Relaxed structures from a DFT study of SiBr4 adsorbed on bare anatase TiO2(101)

They can include metastable forms and reference structures, such as a clean host or a free molecule. Learned potentials proposed many of the starting structures, and made any amorphous part.

A slab (Br4O96SiTi48), relaxed in r2SCAN+rVV10 with the first 36 atoms held:
149
Lattice="11.3252 0 0 0 10.2475 0 0 0 34" pbc="T T F"
O 3.773 1.525 5
O 7.548 1.525 5
O 11.323 1.525 5
O 1.885 6.649 5
O 5.661 6.649 5
O 9.436 6.649 5
O 1.886 3.627 5.66
O 5.661 3.627 5.66
O 9.436 3.627 5.66
O 3.773 8.751 5.66
O 7.548 8.751 5.66
O 11.323 8.751 5.66
Ti 3.774 3.12 5.878
Ti 7.549 3.12 5.878
Ti 11.324 3.12 5.878
Ti 1.886 8.243 5.878
Ti 5.661 8.243 5.878
Ti 9.436 8.243 5.878
Ti 3.773 0.345 6.408
Ti 7.548 0.345 6.408
Ti 11.323 0.345 6.408
O 3.773 5.083 6.402
O 7.548 5.083 6.402
O 11.323 5.083 6.402
Ti 1.885 5.469 6.408
Ti 5.66 5.469 6.408
Ti 9.435 5.469 6.408
O 1.886 10.207 6.402
O 5.661 10.207 6.402
O 9.436 10.207 6.402
O 3.773 2.171 7.378
O 7.549 2.171 7.378
O 11.324 2.171 7.378
O 1.886 7.295 7.378
O 5.661 7.295 7.378
O 9.436 7.295 7.378
O 5.659 5.044 8.447
O 9.437 5.044 8.447
O 1.885 5.041 8.454
O -0.001 10.161 8.462
O 3.773 10.16 8.462
O 7.548 10.163 8.451
Ti 3.775 1.658 9.321
Ti 7.548 1.67 9.32
Ti 11.322 1.66 9.322
Ti 1.886 6.797 9.306
Ti 5.66 6.8 9.317
Ti 9.437 6.8 9.317
O 1.886 2.066 9.37
O 5.66 2.068 9.37
O 9.437 2.068 9.37
O 0.002 7.197 9.374
O 3.77 7.197 9.374
O 7.549 7.2 9.368
O 0 3.565 9.936
O 3.771 3.565 9.935
O 7.548 3.566 9.939
Ti 1.886 3.933 9.995
Ti 5.658 3.95 9.985
Ti 9.438 3.95 9.985
O 1.886 8.687 9.957
O 5.659 8.69 9.954
O 9.438 8.69 9.954
Ti 0.001 9.074 10.019
Ti 3.772 9.074 10.021
Ti 7.549 9.077 9.996
O 7.548 0.613 10.841
O 1.887 5.731 10.842
O 5.659 5.74 10.836
O 9.438 5.74 10.836
O 0.007 0.614 10.855
O 3.764 0.614 10.855
O 5.642 3.541 11.944
O 9.453 3.541 11.945
O 1.886 3.521 11.976
O 0.005 8.658 11.989
O 3.768 8.658 11.991
O 7.548 8.663 11.964
Ti 3.775 0.188 12.827
Ti 7.548 0.202 12.813
Ti 11.321 0.189 12.826
Ti 1.887 5.347 12.755
Ti 5.662 5.336 12.795
Ti 9.437 5.336 12.796
O 7.549 5.726 12.842
O 1.885 0.592 12.89
O 5.656 0.585 12.858
O 9.441 0.585 12.859
O 0.002 5.721 12.86
O 3.771 5.721 12.863
O 7.548 2.088 13.395
O 5.661 7.205 13.45
O 9.437 7.205 13.447
O 0.001 2.076 13.471
O 3.769 2.076 13.47
Ti 1.886 2.459 13.523
Ti 5.66 2.484 13.469
Ti 9.436 2.484 13.47
O 1.886 7.195 13.478
Ti 3.774 7.597 13.549
Ti 7.549 7.609 13.494
Ti 11.324 7.597 13.542
O 5.677 4.245 14.32
O 9.426 4.246 14.322
O 1.885 4.262 14.325
O 0.007 9.369 14.371
O 3.763 9.373 14.372
O 7.548 9.375 14.351
O 5.699 2.009 15.409
O 9.392 2.01 15.408
O 7.553 7.135 15.436
O 3.804 7.145 15.489
O 11.289 7.14 15.486
O 1.885 2.073 15.56
Ti 1.891 3.961 16.221
O 7.55 4.241 16.34
O 3.785 4.273 16.292
O 11.318 4.261 16.307
Ti 9.437 3.85 16.354
Ti 5.665 3.854 16.35
Ti 3.807 8.956 16.409
Ti 7.546 8.953 16.405
Ti 11.288 8.958 16.406
O 5.664 9.346 16.393
O 9.43 9.343 16.397
O 1.886 9.426 16.437
Ti 5.674 1.081 16.921
Ti 9.419 1.079 16.918
Ti 7.552 6.18 16.936
Ti 1.886 0.986 17.045
O 1.885 5.731 17.047
Ti 3.794 6.18 17.045
Ti 11.307 6.181 17.036
O 3.799 0.596 17.112
O 11.294 0.598 17.091
O 5.683 5.682 17.147
O 7.546 0.552 17.161
O 9.42 5.677 17.157
O 5.658 2.687 17.77
O 9.434 2.681 17.771
O 3.778 7.825 17.842
O 7.546 7.787 17.809
O 11.323 7.822 17.839
O 1.921 2.926 17.919
Br 3.706 4.767 19.534
Si 1.906 3.294 19.553
Br 0.067 4.678 19.573
Br 1.823 0.764 19.652
Br 1.993 3.145 21.834

A slab (Br4O96SiTi48), relaxed in r2SCAN+rVV10 with the first 36 atoms held:
149
Lattice="11.3252 0 0 0 10.2475 0 0 0 34" pbc="T T F"
O 3.773 1.525 5
O 7.548 1.525 5
O 11.323 1.525 5
O 1.885 6.649 5
O 5.661 6.649 5
O 9.436 6.649 5
O 1.886 3.627 5.66
O 5.661 3.627 5.66
O 9.436 3.627 5.66
O 3.773 8.751 5.66
O 7.548 8.751 5.66
O 11.323 8.751 5.66
Ti 3.774 3.12 5.878
Ti 7.549 3.12 5.878
Ti 11.324 3.12 5.878
Ti 1.886 8.243 5.878
Ti 5.661 8.243 5.878
Ti 9.436 8.243 5.878
Ti 3.773 0.345 6.408
Ti 7.548 0.345 6.408
Ti 11.323 0.345 6.408
O 3.773 5.083 6.402
O 7.548 5.083 6.402
O 11.323 5.083 6.402
Ti 1.885 5.469 6.408
Ti 5.66 5.469 6.408
Ti 9.435 5.469 6.408
O 1.886 10.207 6.402
O 5.661 10.207 6.402
O 9.436 10.207 6.402
O 3.773 2.171 7.378
O 7.549 2.171 7.378
O 11.324 2.171 7.378
O 1.886 7.295 7.378
O 5.661 7.295 7.378
O 9.436 7.295 7.378
O 7.548 10.167 8.446
O 1.884 5.032 8.467
O 5.657 5.039 8.451
O 9.438 5.038 8.451
O 3.774 10.166 8.454
O 11.324 10.168 8.451
Ti 3.773 1.666 9.318
Ti 7.548 1.674 9.318
Ti 11.321 1.673 9.318
Ti 1.888 6.78 9.309
Ti 5.661 6.794 9.319
Ti 9.437 6.794 9.32
O 1.885 2.074 9.371
O 5.659 2.072 9.369
O 9.436 2.075 9.368
O 0.004 7.189 9.375
O 3.771 7.189 9.375
O 7.549 7.193 9.368
O 1.887 8.687 9.931
O 5.66 8.69 9.935
O 9.439 8.69 9.934
O 0 3.564 9.96
O 3.77 3.564 9.955
O 7.547 3.566 9.951
Ti 1.887 3.932 10.028
Ti 5.657 3.95 9.995
Ti 9.435 3.954 9.997
Ti 0.004 9.072 9.989
Ti 3.77 9.07 10.002
Ti 7.549 9.074 9.984
O 0.009 0.62 10.844
O 3.758 0.617 10.847
O 7.55 0.613 10.834
O 5.663 5.737 10.842
O 9.436 5.736 10.84
O 1.895 5.726 10.854
O 0.009 8.669 11.944
O 7.546 8.665 11.946
O 1.885 3.515 12.026
O 5.64 3.534 11.96
O 9.445 3.538 11.968
O 3.77 8.662 11.959
Ti 3.775 0.2 12.806
Ti 7.547 0.206 12.799
Ti 11.316 0.21 12.799
O 5.655 0.595 12.846
Ti 1.894 5.307 12.774
Ti 5.666 5.325 12.806
Ti 9.44 5.322 12.814
O 0.009 5.704 12.848
O 1.883 0.602 12.901
O 9.438 0.599 12.851
O 3.772 5.698 12.873
O 7.553 5.703 12.86
O 7.546 2.087 13.408
O 1.89 7.202 13.425
O 5.664 7.202 13.42
O 9.439 7.208 13.398
O 3.768 2.069 13.504
O 11.322 2.068 13.506
Ti 5.662 2.48 13.491
Ti 9.433 2.487 13.5
Ti 0.01 7.592 13.461
Ti 3.771 7.594 13.501
Ti 7.553 7.608 13.472
Ti 1.884 2.436 13.621
O 5.676 4.242 14.341
O 3.777 9.365 14.332
O 7.549 9.367 14.327
O 11.317 9.356 14.323
O 1.878 4.268 14.394
O 9.47 4.254 14.357
O 5.709 2.005 15.429
O 9.347 2.022 15.433
O 3.787 7.138 15.437
O 7.567 7.125 15.417
O 11.293 7.124 15.395
O 1.876 2.075 15.622
Ti 1.908 3.882 16.267
O 3.79 4.272 16.347
Ti 11.271 8.983 16.323
O 1.891 9.424 16.349
O 5.672 9.356 16.331
Ti 9.447 3.832 16.41
Ti 5.669 3.857 16.371
O 7.561 4.229 16.385
Ti 7.534 8.945 16.384
Ti 3.818 8.968 16.354
O 9.412 9.337 16.352
O 0.022 4.19 16.461
Ti 5.678 1.077 16.942
Ti 9.405 1.061 16.926
Ti 0.001 6.205 16.916
Ti 7.561 6.178 16.921
O 11.267 0.599 16.987
O 1.874 5.731 17.049
Ti 3.78 6.2 16.987
O 3.815 0.562 17.134
O 5.684 5.698 17.12
O 7.535 0.527 17.191
Ti 1.893 0.866 17.184
O 9.446 5.677 17.151
O 11.315 7.817 17.748
O 5.646 2.691 17.789
O 9.431 2.652 17.811
O 3.801 7.849 17.785
O 7.537 7.784 17.793
O 2.183 2.828 18.038
Br 1.576 0.014 19.448
Si 2.513 3.273 19.56
Br 3.519 5.305 19.65
Br 0.619 3.556 20.628
Br 3.979 2.097 20.688

A slab (Br4O96SiTi48), relaxed in r2SCAN+rVV10 with the first 36 atoms held:
149
Lattice="11.3252 0 0 0 10.2475 0 0 0 34" pbc="T T F"
O 3.773 1.525 5
O 7.548 1.525 5
O 11.323 1.525 5
O 1.885 6.649 5
O 5.661 6.649 5
O 9.436 6.649 5
O 1.886 3.627 5.66
O 5.661 3.627 5.66
O 9.436 3.627 5.66
O 3.773 8.751 5.66
O 7.548 8.751 5.66
O 11.323 8.751 5.66
Ti 3.774 3.12 5.878
Ti 7.549 3.12 5.878
Ti 11.324 3.12 5.878
Ti 1.886 8.243 5.878
Ti 5.661 8.243 5.878
Ti 9.436 8.243 5.878
Ti 3.773 0.345 6.408
Ti 7.548 0.345 6.408
Ti 11.323 0.345 6.408
O 3.773 5.083 6.402
O 7.548 5.083 6.402
O 11.323 5.083 6.402
Ti 1.885 5.469 6.408
Ti 5.66 5.469 6.408
Ti 9.435 5.469 6.408
O 1.886 10.207 6.402
O 5.661 10.207 6.402
O 9.436 10.207 6.402
O 3.773 2.171 7.378
O 7.549 2.171 7.378
O 11.324 2.171 7.378
O 1.886 7.295 7.378
O 5.661 7.295 7.378
O 9.436 7.295 7.378
O 1.886 5.04 8.451
O 5.66 5.041 8.45
O 9.435 5.043 8.452
O 3.775 10.163 8.456
O 7.55 10.164 8.452
O 11.323 10.162 8.466
Ti 11.317 1.639 9.311
Ti 3.777 1.667 9.318
Ti 7.55 1.671 9.321
Ti 1.885 6.808 9.298
Ti 5.664 6.794 9.32
Ti 9.436 6.794 9.321
O 1.884 2.069 9.367
O 5.66 2.069 9.37
O 9.437 2.068 9.373
O 0.001 7.193 9.378
O 3.772 7.194 9.373
O 7.549 7.196 9.371
O 3.772 3.564 9.943
O 7.548 3.564 9.945
O 11.324 3.568 9.94
O 1.888 8.686 9.945
O 5.661 8.689 9.948
Ti 1.877 3.929 9.98
Ti 9.443 3.949 9.994
Ti 5.66 3.951 9.992
O 9.437 8.688 9.95
Ti 3.775 9.072 10.006
Ti 7.55 9.077 9.997
Ti 11.322 9.058 10.06
O 3.765 0.615 10.848
O 7.546 0.614 10.843
O 1.882 5.739 10.837
O 5.664 5.736 10.841
O 9.439 5.738 10.844
O 0.004 0.619 10.856
O 1.883 3.535 11.971
O 5.653 3.538 11.962
O 9.443 3.54 11.96
O 0.006 8.658 11.991
O 3.768 8.66 11.97
O 7.555 8.664 11.962
Ti 1.882 5.385 12.725
Ti 3.782 0.2 12.807
Ti 7.55 0.205 12.813
Ti 11.309 0.155 12.804
Ti 5.665 5.327 12.809
Ti 9.436 5.329 12.81
O 1.882 0.597 12.883
O 5.656 0.592 12.858
O 9.437 0.59 12.859
O 0.004 5.716 12.878
O 3.772 5.722 12.852
O 7.55 5.707 12.867
O 7.546 2.084 13.426
O 5.667 7.209 13.417
O 9.433 7.203 13.448
O 0 2.083 13.466
O 3.767 2.076 13.468
Ti 1.871 2.454 13.477
Ti 5.66 2.487 13.492
Ti 9.443 2.484 13.488
O 1.892 7.202 13.475
Ti 3.784 7.599 13.517
Ti 7.552 7.611 13.494
Ti 11.316 7.562 13.662
O 9.446 4.245 14.348
O 1.893 4.284 14.331
O 3.773 9.369 14.346
O 7.542 9.367 14.346
O 5.644 4.247 14.351
O 11.31 9.38 14.364
O 5.686 2.007 15.438
O 9.405 2.01 15.428
O 7.536 7.123 15.443
O 1.876 2.094 15.526
O 3.87 7.127 15.457
O 11.286 7.139 15.512
Ti 1.868 4.044 16.162
Ti 5.656 3.834 16.401
Ti 9.44 3.847 16.389
O 0.004 4.248 16.408
O 3.769 4.229 16.415
O 7.545 4.228 16.377
Ti 7.547 8.949 16.402
Ti 11.261 8.907 16.368
Ti 3.817 8.958 16.363
O 1.879 9.349 16.351
O 5.671 9.355 16.375
O 9.408 9.352 16.372
Ti 1.86 0.917 16.861
Ti 5.668 1.063 16.938
Ti 9.425 1.068 16.929
O 1.911 5.787 16.938
Ti 3.804 6.208 17.015
Ti 7.544 6.178 16.952
O 3.773 0.557 17.094
O 11.305 0.562 17.087
O 7.543 0.552 17.172
O 5.675 5.665 17.199
O 9.408 5.674 17.195
Ti 11.293 6.152 17.32
O 5.65 2.661 17.811
O 9.444 2.668 17.796
O 7.541 7.789 17.814
O 3.778 7.852 17.804
O 11.26 7.896 17.86
Br 1.846 2.628 18.613
O 0.332 5.558 19.062
Br 3.435 5.479 19.894
Si 1.243 5.87 20.328
Br 1.119 7.962 20.972
Br 0.721 4.542 21.989
